Relaxed structures from a DFT study of the aqueous oxidation of the Si-Ge bond of SiH(GeH3)(OH)-GeH3 (a cluster model of SiGe) by HO2⁻; 3 further explicit waters, multistep oxidation

They can include metastable forms and fragments. Learned potentials proposed many of the starting structures.

The reactants' complex (2 Ge, 15 H, 6 O and 1 Si atoms, charge -1, singlet), relaxed in B3LYP-D4 in a continuum of water:
24
pbc="F F F"
O 0.724 0.813 -0.191
Si 1.35 -0.68 -0.151
Ge 1.742 -1.448 2.091
Ge -0.086 -2.266 -1.246
O -1.872 0.228 1.587
O -1.037 1.407 1.607
O -3.204 0.626 -0.725
O -0.992 1.314 -2.127
O 2.301 2.933 0.115
H -0.319 1.18 0.92
H 2.675 -0.759 -0.848
H 2.607 -0.453 2.905
H 0.433 -1.65 2.889
H 2.488 -2.805 2.11
H -1.47 -2.364 -0.563
H -0.351 -1.892 -2.726
H 0.513 -3.694 -1.249
H -2.437 0.903 -1.295
H -2.425 0.368 0.769
H -3.792 1.396 -0.698
H -0.826 0.653 -2.818
H -0.298 1.13 -1.421
H 2.556 2.933 1.05
H 1.718 2.126 0.013

The products' complex (2 Ge, 15 H, 6 O and 1 Si atoms, charge -1, singlet), relaxed in B3LYP-D4 in a continuum of water:
24
pbc="F F F"
O -0.668 0.895 0.118
Si 0.267 0.782 1.418
Ge 2.557 1.206 0.81
Ge 0.347 -2.376 1.441
O 0.209 -0.705 2.144
O -1.442 -1.847 -2.425
O 0.462 0.206 -2.182
O -1.52 3.244 -0.792
O -2.721 -0.752 -0.169
H -0.705 -1.196 -2.435
H -0.132 1.734 2.498
H 3.544 1.123 2.004
H 2.766 2.607 0.181
H 3.076 0.19 -0.241
H 0.999 -2.254 0.055
H 1.222 -3.156 2.434
H -1.08 -2.94 1.363
H -1.956 -0.119 -0.014
H 1.358 -0.086 -1.96
H 0.061 0.482 -1.303
H -1.183 2.369 -0.442
H -0.833 3.542 -1.405
H -1.974 -1.556 -1.65
H -2.656 -1.396 0.552

An intermediate (2 Ge, 15 H, 6 O and 1 Si atoms, charge -1, singlet), relaxed in B3LYP-D4 in a continuum of water:
24
pbc="F F F"
O -1.07 -1.238 -0.446
Si -1.439 0.259 0.24
Ge -0.259 1.121 2.174
Ge -3.081 -0.947 1.778
O -0.2 1.195 -0.731
O -0.429 1.179 -2.182
O 0.87 -1.197 -2.467
O 2.459 1.516 -0.456
O 3.347 -0.841 -1.444
H -0.372 -1.25 -1.136
H -2.567 1.037 -0.363
H -1.279 1.727 3.175
H 0.4 -0.06 2.937
H 0.857 2.19 2.01
H -4.034 -0.018 2.612
H -2.541 -1.92 2.886
H -4.116 -1.867 1.033
H 0.068 0.368 -2.455
H 0.862 -1.767 -3.249
H 1.811 -1.154 -2.15
H 2.617 1.715 0.479
H 1.472 1.402 -0.522
H 3.523 -1.461 -0.72
H 3.101 0.014 -1.002
